Relaxed structures: amorphous Ge25Ga18As14Se43

A learned potential made each cell by melting and quenching, and DFT then relaxed it at 0 K.

A cell of the glass, with its volume free (14 As, 18 Ga, 25 Ge and 43 Se atoms), relaxed in r2SCAN+rVV10:
100
Lattice="13.7745 0 0 0 13.7745 0 0 0 13.7745" pbc="T T T"
As 5.652 12.958 0.088
Se 10.893 2.85 0.228
Se 12.586 9.636 0.177
Se 0.698 2.417 0.261
Ga 4.062 8.069 0.394
Ga 2.303 0.588 0.538
Se 12.146 13.082 0.457
Se 2.649 10.032 0.639
As 4.627 1.313 0.751
Se 6.381 8.601 0.929
Ga 10.309 9.254 1.04
Se 6.667 4.794 1.416
Ga 10.564 0.784 1.571
Se 2.848 6.335 1.604
Se 8.44 13.623 1.702
Ge 12.749 3.297 1.991
Ge 6.825 6.854 2.566
Ga 3.112 11.156 2.722
Se 2.013 13.345 2.854
Se 5.524 11.278 3.076
Ge 4.201 0.767 3.153
Ge 6.265 3.247 3.214
Se 10.197 5.209 3.185
Se 13.046 7.44 3.199
As 9.696 9.432 3.401
Se 13.04 11.321 3.415
Ge 7.463 1.027 3.492
Ga 1.651 7.518 3.451
Se 11.765 1.413 3.56
As 3.845 3.138 3.626
Ge 8.932 7.153 3.836
Se 5.14 7.154 4.193
Ge 11.997 9.342 4.19
Ge 0.915 3.69 4.339
Se 2.438 9.605 4.487
Ge 5.727 13.271 4.71
Ga 4.959 9.533 4.754
Ga 12.04 12.99 4.812
Ge 8.781 2.155 5.322
Ge 10.356 4.179 5.33
Se 1.97 5.827 5.258
Se 7.069 3.945 5.407
Se 9.681 12.503 5.38
Se 12.714 3.921 6.017
Ge 4.142 3.76 6.093
As 8.015 6.812 6.125
Se 1.861 2.46 6.438
Se 12.01 9.267 6.547
Ge 13.59 6.269 6.614
Se 3.022 12.317 6.635
Ge 0.48 11.454 6.823
Se 13.171 13.645 6.771
As 10.223 6.064 6.904
Ga 10.027 10.578 6.929
Ge 5.832 9.881 7.003
As 9.63 0.623 7.15
Se 5.315 1.697 7.186
Ge 8.114 9.028 7.151
Ga 3.173 0.667 7.617
Se 4.089 8.616 7.996
As 6.258 12.236 7.957
Ga 0.711 3.011 8.614
Ge 12.095 2.272 8.718
As 8.483 2.663 8.821
As 5.331 5.433 8.763
Se 1.113 5.485 8.823
Ge 9.394 4.918 8.882
Ge 3.142 10.829 8.872
Ge 8.509 12.865 8.852
Ge 6.077 3.077 9.099
Se 10.377 11.44 9.104
Se 0.567 11.287 9.411
Se 8.112 8.556 9.546
Ge 7.482 6.263 9.711
Se 2.401 1.431 9.777
As 4.968 12.441 9.994
Se 11.305 4.251 10.248
Se 12.027 8.118 10.214
Ga 13.041 5.997 10.288
Ga 0.879 13.437 10.439
Se 12.406 0.615 10.708
Ga 4.674 5.616 11.193
As 8.718 13.617 11.205
As 8.519 2.341 11.282
Se 5.118 10.383 11.285
As 5.999 2.377 11.471
Ge 6.311 13.713 11.62
Se 3.34 7.66 11.857
Se 7.014 5.802 12.016
Se 3.216 4.057 12.262
Ge 11.33 11.385 12.412
Ge 7.989 8.387 12.544
Ga 11.975 7.781 12.56
Se 1.639 12.679 12.649
Se 13.392 5.727 12.761
Ga 3.873 11.595 12.936
Ga 12.549 1.342 13.002
Ga 2.015 5.942 13.019
Se 9.091 10.822 13.424
Se 9.889 7.065 13.726

A cell of the glass, with its volume free (14 As, 18 Ga, 25 Ge and 43 Se atoms), relaxed in r2SCAN+rVV10:
100
Lattice="13.684 0 0 0 13.684 0 0 0 13.684" pbc="T T T"
As 12.178 2.676 0.123
Se 9.976 6.005 0.083
Se 1.551 10.665 0.144
Se 6.565 5.646 0.265
Ge 4.12 5.591 0.39
Ge 0.627 3.804 0.538
Ge 8.485 13.644 0.577
Ga 4.538 0.086 0.691
Se 6.449 1.516 1.054
As 9.962 8.042 1.285
Se 2.235 0.751 1.436
Ga 6.251 10.354 1.369
Ga 10.889 4.277 1.452
Se 12.349 12.348 1.487
Ge 11.979 0.987 1.863
Ga 2.407 11.913 1.883
Ge 1.711 7.443 2.105
Se 8.924 3.192 2.394
Se 3.904 4.28 2.412
Se 4.791 12.055 2.415
Ge 9.655 0.906 2.629
Ge 0.937 5.071 2.704
Ga 11.553 7.474 3.045
Se 12.158 5.143 3.347
Ge 8.491 7.832 3.308
Se 3.7 8.181 3.426
Se 13.676 8.656 3.382
Se 7.062 9.721 3.526
Ga 1.78 0.72 3.813
Se 7.085 6.007 3.835
Ga 12.916 12.415 3.828
Se 13.094 1.334 4.026
Ga 3.859 5.882 4.237
Se 1.624 11.946 4.164
Se 6.353 3.022 4.809
Ge 8.932 0.166 4.913
Ge 6.367 0.467 4.902
Ge 8.561 4.324 4.902
As 1.614 5.207 5.042
Se 10.23 7.981 5.004
As 9.568 11.445 5.184
Se 3.238 1.797 5.252
Ge 0.226 7.255 5.612
As 11.942 11.373 5.779
Ga 3.608 8.722 5.952
As 10.513 1.642 6.148
Se 4.749 10.792 6.392
Se 4.188 6.425 6.689
Ge 1.846 3.093 6.834
Se 1.392 8.995 6.757
Ge 11.949 13.453 7.076
Ga 6.111 2.958 7.215
Se 12.343 4.281 7.184
Se 7.552 8.227 7.229
Ge 11.952 6.714 7.411
Se 6.472 0.508 7.472
As 8.783 11.548 7.536
As 2.532 12.891 7.465
As 0.499 0.787 7.748
Se 7.684 4.661 7.859
Ga 6.507 10.294 7.919
Ga 6.154 6.461 8.058
As 9.346 1.881 8.348
Se 3.984 3.15 8.384
Ga 4.232 0.667 8.63
Se 10.236 10.025 8.698
Ge 9.413 7.681 8.823
Ge 10.141 13.277 8.811
Se 13.314 11.014 9.043
Ge 11.384 3.087 9.067
Se 0.331 6.883 9.316
Ge 1.877 11.806 9.537
Ge 13.187 1.536 9.919
Se 6.205 10.865 10.167
Se 5.166 6.714 10.28
Se 2.705 9.628 10.32
Se 1.054 3.403 10.48
Ga 0.303 9.035 10.464
Se 5.396 0.554 10.766
Se 10.992 4.637 10.851
Ge 13.268 5.276 10.962
As 9.779 12.18 11.01
As 1.989 0.014 11.087
Se 7.735 3.514 11.196
Ga 6.271 8.759 11.226
Ge 12.228 11.69 11.176
Se 8.516 7.78 11.285
Ga 7.124 5.788 11.504
As 13.406 0.049 12.035
Se 12.398 9.497 12.171
Ge 4.028 12.917 12.183
Se 9.723 0.635 12.286
Se 4.059 3.84 12.363
Ga 3.599 10.553 12.489
Ge 2.07 2.402 12.696
Ga 6.376 3.286 13.096
Se 0.091 5.998 13.168
Ge 2.662 7.604 13.379
As 5.103 8.885 13.423
Se 7.729 11.546 13.557

A cell of the glass, with its volume free (14 As, 18 Ga, 25 Ge and 43 Se atoms), relaxed in r2SCAN+rVV10:
100
Lattice="13.6174 0 0 0 13.6174 0 0 0 13.6174" pbc="T T T"
As 10.734 6.531 0.269
As 10.087 13.382 0.381
Ge 12.693 10.494 0.468
Se 0.065 3.677 0.633
As 13.14 12.918 0.615
Ge 7.641 13.502 0.558
Ga 3.098 7.531 0.73
Se 4.224 4.036 0.761
Se 3.895 9.704 0.834
Ge 5.106 6.281 1.148
Ge 2.782 1.224 1.326
Se 4.59 13.207 1.322
Se 9.104 3.562 1.59
Ge 2.099 4.331 1.861
Se 1.438 6.634 2.287
Ge 11.048 7.824 2.441
Se 12.901 9.32 2.526
Se 6.955 6.769 2.576
As 0.926 13.407 2.556
Ge 9.969 0.704 2.742
Ge 7.931 10.913 2.977
As 7.639 13.385 3.011
Ga 7.693 4.597 3.182
Se 1.988 11.279 3.248
Ga 4.434 12.033 3.35
Se 5.822 3.043 3.393
Se 11.967 6.071 3.848
As 9.045 8.551 3.853
Se 11.378 12.598 3.894
Se 1.988 3.379 4.035
Se 5.733 10.165 4.014
Ge 2.32 7.696 4.603
Ga 4.108 4.26 4.753
Se 12.02 2.774 4.904
Se 4.447 6.59 4.989
Se 4.3 0.115 5.133
Ge 10.22 6.841 5.239
As 9.298 10.597 5.178
Ga 6.081 1.769 5.372
Ga 12.183 0.474 5.535
Se 8.54 4.99 5.505
Ga 1.33 11.428 5.578
Se 1.022 0.175 5.947
Ga 9.985 3.091 5.96
Se 12.867 10.284 6.123
Se 8.271 1.245 6.224
Se 0.964 6.276 6.323
Ge 7.297 9.553 6.392
Se 4.592 3.081 6.894
Se 3.17 10.416 6.868
Ga 4.554 12.431 7.138
Ga 13.273 8.119 7.189
Se 6.891 11.894 7.463
Ge 6.301 6.859 7.554
Se 10.979 7.235 7.554
Se 11.132 13.565 7.68
Ge 9.291 9.115 8.162
Ga 1.474 0.45 8.336
Se 0.469 2.689 8.306
Ga 12.205 11.466 8.251
Ge 7.99 2.376 8.441
Se 10.21 3.506 8.389
Ge 6.141 4.263 8.448
Ga 1.997 6.239 8.695
Se 3.855 0.327 8.894
Se 4.314 7.264 9.038
Ga 2.118 10.34 9.093
Ga 11.905 1.843 9.155
Se 0.725 8.338 9.353
Se 8.13 7.295 9.468
Se 0.565 12.175 9.601
As 11.092 9.895 9.721
Se 8.547 0.517 9.936
Ge 6.746 12.36 9.892
Ge 1.109 4.325 10.261
Se 4.773 3.713 10.408
Se 12.562 5.351 10.749
Se 3.867 10.378 10.731
Se 8.811 4.421 11.227
Ge 4.77 5.99 11.153
Ge 4.566 12.878 11.228
Ge 8.051 10.868 11.334
As 12.361 1.056 11.382
As 10.396 11.634 11.431
Ge 8.038 8.367 11.651
Ga 8.606 2.133 11.925
Ga 0.635 2.541 12.07
Se 2.583 6.598 12.101
As 10.515 8.152 12.103
As 2.647 1.208 12.373
Se 0.361 9.392 12.457
Ge 6.566 6.662 12.827
Ga 2.466 10.529 12.789
Se 6.555 1.66 13.014
As 10.758 1.887 13.014
Ge 13.288 6.033 13.006
Ge 1.621 12.805 13.045
Se 6.713 11.439 13.241
Ge 8.564 5.229 13.492
As 10.34 10.217 13.472

A cell of the glass, with its volume free (14 As, 18 Ga, 25 Ge and 43 Se atoms), relaxed in r2SCAN+rVV10:
100
Lattice="13.702 0 0 0 13.702 0 0 0 13.702" pbc="T T T"
Ga 7.86 9.088 0.068
Ga 10.258 2.11 0.194
Ga 1.017 11.543 0.174
Se 8.493 11.328 0.296
Ge 0.035 3.434 0.55
Se 10.432 4.426 0.488
Se 12.376 11.22 0.692
Ge 0.716 7.576 0.844
Ge 2.072 2.086 1.094
Se 2.523 6.045 1.581
As 1.99 13.313 1.664
Ga 12.261 13.451 1.65
Se 5.914 1.232 2.01
Se 5.352 11.207 2.04
Se 9.972 0.388 2.051
Se 7.849 8.466 2.409
Ge 11.168 9.775 2.734
As 12.947 3.928 2.797
Se 3.083 2.832 3.105
Ga 3.365 11.906 3.188
Ge 1.532 4.657 3.312
Ge 11.243 5.817 3.307
Ge 7.966 6.165 3.358
As 0.283 13.589 3.385
Ga 5.833 9.264 3.458
Se 1.823 10.084 3.489
Se 12.699 7.917 3.556
Se 8.894 3.453 3.82
As 5.557 5.527 3.833
Ga 6.925 2.008 3.975
As 4.196 7.572 4.099
Ge 9.952 1.4 4.33
Ge 0.136 2.106 4.733
Se 11.692 11.065 4.796
Ge 0.353 11.429 4.768
Se 4.174 13.249 5.041
Se 8.089 0.065 5.101
Se 7.065 10.525 5.215
Se 2.104 5.252 5.535
As 8.62 7.269 5.56
Se 11.757 1.169 5.77
Se 11.612 5.357 5.85
Se 5.535 2.553 5.979
Ge 11.427 7.998 5.979
Ge 6.093 4.921 6.177
Ge 4.708 7.936 6.435
Ga 5.317 11.618 6.57
As 8.476 5.124 6.798
Ga 0.106 5.665 6.785
As 7.055 8.727 6.835
Se 1.482 1.704 6.926
Ga 2.512 13.272 6.893
Ge 3.548 9.996 7.109
As 1.331 11.163 7.067
Ga 7.225 1.183 7.222
Se 0.186 8.025 7.36
As 4.462 5.876 7.786
Se 9.043 2.329 8.159
Se 8.903 11.469 8.283
Se 12.571 12.103 8.296
Ge 6.126 13.046 8.373
As 10.452 13.256 8.845
Ge 0.006 4.376 8.937
Se 9.898 7.842 8.891
Ge 8.206 6.174 9.007
Se 3.774 13.674 9.014
Ge 0.83 1.306 9.372
Se 12.366 2.513 9.427
Se 2.272 3.594 9.521
As 3.731 9.786 9.571
As 5.84 6.651 9.731
Ga 0.263 7.913 9.746
Ge 6.257 9.389 10.03
Ge 7.226 11.772 10.148
Se 5.799 2.513 10.226
Ga 8.177 2.624 10.349
Se 2.616 7.804 10.325
Se 9.357 4.728 10.609
Ge 12.695 11.621 10.606
Se 13.023 5.851 10.723
Ga 3.228 11.95 10.664
Ga 9.94 9.136 10.927
Ge 5.287 4.659 11.2
Se 12.579 9.291 11.213
As 10.877 13.046 11.322
Se 1.022 12.586 11.59
Ga 9.141 11.373 11.713
Ge 2.829 4.241 11.813
Se 8.579 1.288 12.388
Se 4.737 12.496 12.419
Se 5.789 8.635 12.554
Se 3.203 1.992 12.704
Ga 8.709 5.369 12.848
Ge 0.82 5.476 12.836
Se 9.617 7.639 12.971
Se 12.598 1.408 13.399
Ge 6.162 2.037 13.387
Se 6.408 4.772 13.423
Se 2.238 9.518 13.441
Ga 4.516 10.432 13.576

A cell of the glass, with its volume free (14 As, 18 Ga, 25 Ge and 43 Se atoms), relaxed in r2SCAN+rVV10:
100
Lattice="13.6485 0 0 0 13.6485 0 0 0 13.6485" pbc="T T T"
Se 11.611 1.552 0.072
Se 10.492 12.024 0.093
Ge 5.203 10.128 0.347
Se 3.317 6.265 0.361
Se 7.263 4.979 0.821
Ga 4.825 4.579 0.92
Se 10.831 8.093 1.032
Ge 7.604 2.473 1.176
Ga 13.198 8.746 1.306
Ge 9.785 10.118 1.558
Ge 10.102 2.47 1.818
Se 3.347 9.997 1.837
Ge 7.279 10.473 1.843
Se 0.442 12.585 1.762
Se 3.819 0.087 1.864
Se 7.607 12.847 1.915
Se 0.584 2.909 2.232
Ga 2.81 7.67 2.245
Se 10.864 4.679 2.285
As 0.547 6.746 2.348
Ge 6.029 0.887 2.89
Ga 2.729 1.958 2.921
Ge 13.229 10.642 2.979
Se 4.507 3.626 3.281
Se 7.504 6.918 3.444
Ge 13.325 0.747 3.463
Ge 10.818 10.825 3.675
Ga 9.049 5.131 3.759
Ga 10.084 1.489 4.097
Ge 3.449 12.519 4.135
Se 6.61 10.056 4.223
Se 8.011 2.967 4.547
Se 4.029 7.406 4.48
As 13.283 7.506 4.505
As 10.496 8.633 4.712
Se 1.214 10.601 4.753
As 9.532 12.663 4.759
Se 1.844 0.858 4.887
Ga 4.081 5.088 5.172
Se 5.578 0.073 5.401
Ge 8.031 8.228 5.481
Ge 7.221 12.015 5.535
Ge 12.538 5.234 5.624
Ge 1.842 7.448 5.65
Se 11.429 2.137 5.941
Se 10.021 5.756 5.917
Ga 9.495 3.408 6.507
Se 1.957 5.033 6.451
Se 3.972 10.658 6.668
Ga 13.435 10.774 6.682
As 11.733 9.033 6.796
Se 5.349 4.268 7.106
As 10.364 12.23 7.063
Se 12.63 12.924 7.216
Ge 2.671 8.872 7.534
Ge 12.388 6.747 7.735
As 7.503 11.706 7.978
Ge 8.784 0.354 8.094
Ge 9.747 9.804 8.101
Ga 3.485 5.173 8.37
Ge 7.334 5.47 8.429
Se 1.953 0.116 8.492
As 6.262 8.541 8.618
As 8.452 3.267 8.665
Se 0.915 9.974 8.714
Ge 5.294 10.834 8.666
Se 10.356 6.75 9.116
Se 12.498 3.183 9.206
As 4.03 7.605 9.163
Ga 10.441 4.324 9.586
Se 0.287 6.974 9.608
Se 5.069 1.186 9.833
Ge 1.475 12.039 10.129
Se 10.295 0.213 10.213
Ga 2.733 1.56 10.233
Se 11.209 10.284 10.174
Se 2.629 4.062 10.301
Ga 0.237 4.688 10.378
Se 6.166 5.029 10.749
As 3.859 11.093 10.755
Ge 6.864 8.93 11.025
Ge 11.356 7.878 11.238
As 3.267 8.72 11.34
Se 7.366 11.349 11.277
Ga 9.771 11.767 11.437
Ga 5.843 2.666 11.471
Se 13.327 13.572 11.604
Ga 9.931 1.983 11.918
Se 10.16 4.426 12.031
Se 8.748 7.864 12.099
Ga 8.003 5.527 12.211
As 1.692 0.96 12.518
Se 7.711 1.418 12.576
As 5.251 8.037 12.649
Ge 5.288 12.264 12.577
Se 0 4.973 12.781
Se 0.209 9.735 12.828
Se 4.343 2.613 13.343
Ga 12.965 11.87 13.309
Ge 0.205 2.755 13.443

A cell of the glass, with its volume free (14 As, 18 Ga, 25 Ge and 43 Se atoms), relaxed in r2SCAN+rVV10:
100
Lattice="13.742 0 0 0 13.742 0 0 0 13.742" pbc="T T T"
As 2.019 4.356 0.033
As 5.937 3.245 0.295
Se 9.098 1.401 0.374
Se 13.071 2.569 0.552
Se 11.135 9.744 0.698
Ge 6.154 10.398 0.789
Se 9.725 4.987 0.923
Ga 11.264 1.228 1.336
Se 4.655 12.202 1.438
Ge 3.847 3.661 1.475
Se 12.267 12.832 1.557
As 7.8 7.703 1.826
Ga 8.953 2.963 2.155
Ge 10.069 11.492 2.273
Se 0.987 10.864 2.439
Ge 11.859 8.315 2.523
Ge 0.711 13.491 2.527
Ge 9.959 6.734 2.61
As 3.637 1.574 2.703
As 7.686 10.005 2.722
As 0.461 7.739 2.832
Se 3.951 5.537 2.925
Ga 3.277 10.969 3.136
Se 13.661 5.352 3.155
Se 7.12 3.861 3.359
Se 7.331 13.664 3.489
Se 10.773 2.156 3.618
Se 4.172 8.89 3.749
Ge 5.934 1.821 3.755
Ga 2.139 4.679 4.197
Se 11.173 9.967 4.219
Se 2.067 2.296 4.341
Ga 13.327 11.086 4.509
Ge 6.213 9.781 4.662
Ga 9.221 0.697 4.796
Se 9.929 5.743 4.783
Se 3.591 12.764 4.751
Se 13.484 13.441 4.98
Ga 12.32 5.283 5.218
Ge 1.152 8.035 5.443
Se 7.061 7.989 5.943
Ga 5.332 11.653 6.01
Ge 6.196 2.05 6.183
Se 12.885 3.174 6.224
Se 9.928 12.614 6.185
Ga 1.682 12.588 6.291
Se 2.25 5.633 6.418
Se 0.615 10.339 6.51
Se 8.565 2.26 6.663
Se 4.912 3.956 6.732
Se 12.796 7.113 6.716
Ge 10.341 7.99 6.659
Se 6.039 13.633 7.396
Ge 0.857 4.081 7.602
Se 4.231 10.259 7.691
Ga 8.539 13.707 7.736
Ga 6.273 8.965 7.992
Se 9.257 5.952 8.239
As 2.223 2.053 8.54
Se 11.446 9.907 8.526
Ge 2.476 13.25 8.537
Ge 4.224 3.57 8.981
Se 7.63 10.72 8.964
Se 0.294 12.629 9.253
Ge 11.455 5.032 9.484
Se 5.651 7.272 9.542
Se 1.423 8.201 9.471
Ge 4.744 12.192 9.482
Ge 11.449 1.265 10.043
Ge 0.383 4.773 9.963
Ge 9.612 10.024 10.047
Se 8.895 0.337 10.096
As 6.246 2.794 10.091
Ge 7.824 6.524 10.063
Ga 12.969 8.861 10.169
As 2.91 5.086 10.41
As 0.657 2.271 10.453
Ge 11.645 6.991 11.03
Se 10.687 3.452 11.275
Ga 9.782 12.125 11.281
As 7.465 4.509 11.404
As 9.362 7.985 11.411
Se 3.92 10.627 11.425
Ga 2.012 8.984 11.625
Ga 0.194 12.444 11.607
Ge 2.538 3.015 11.81
Se 11.68 13.472 12.048
Se 5.56 13.661 12.01
Ge 4.9 2.194 12.056
Se 13.674 10.127 12.248
Ge 5.411 8.816 12.573
Ge 3.624 5.88 12.691
Ga 3.67 12.536 12.95
As 6.045 5.521 13.146
Se 12.711 6.481 13.107
Se 1.609 13.636 13.139
Ga 11.781 4.296 13.362
Se 8.265 11.313 13.359
As 3.196 8.073 13.557
Ga 8.948 8.921 13.68
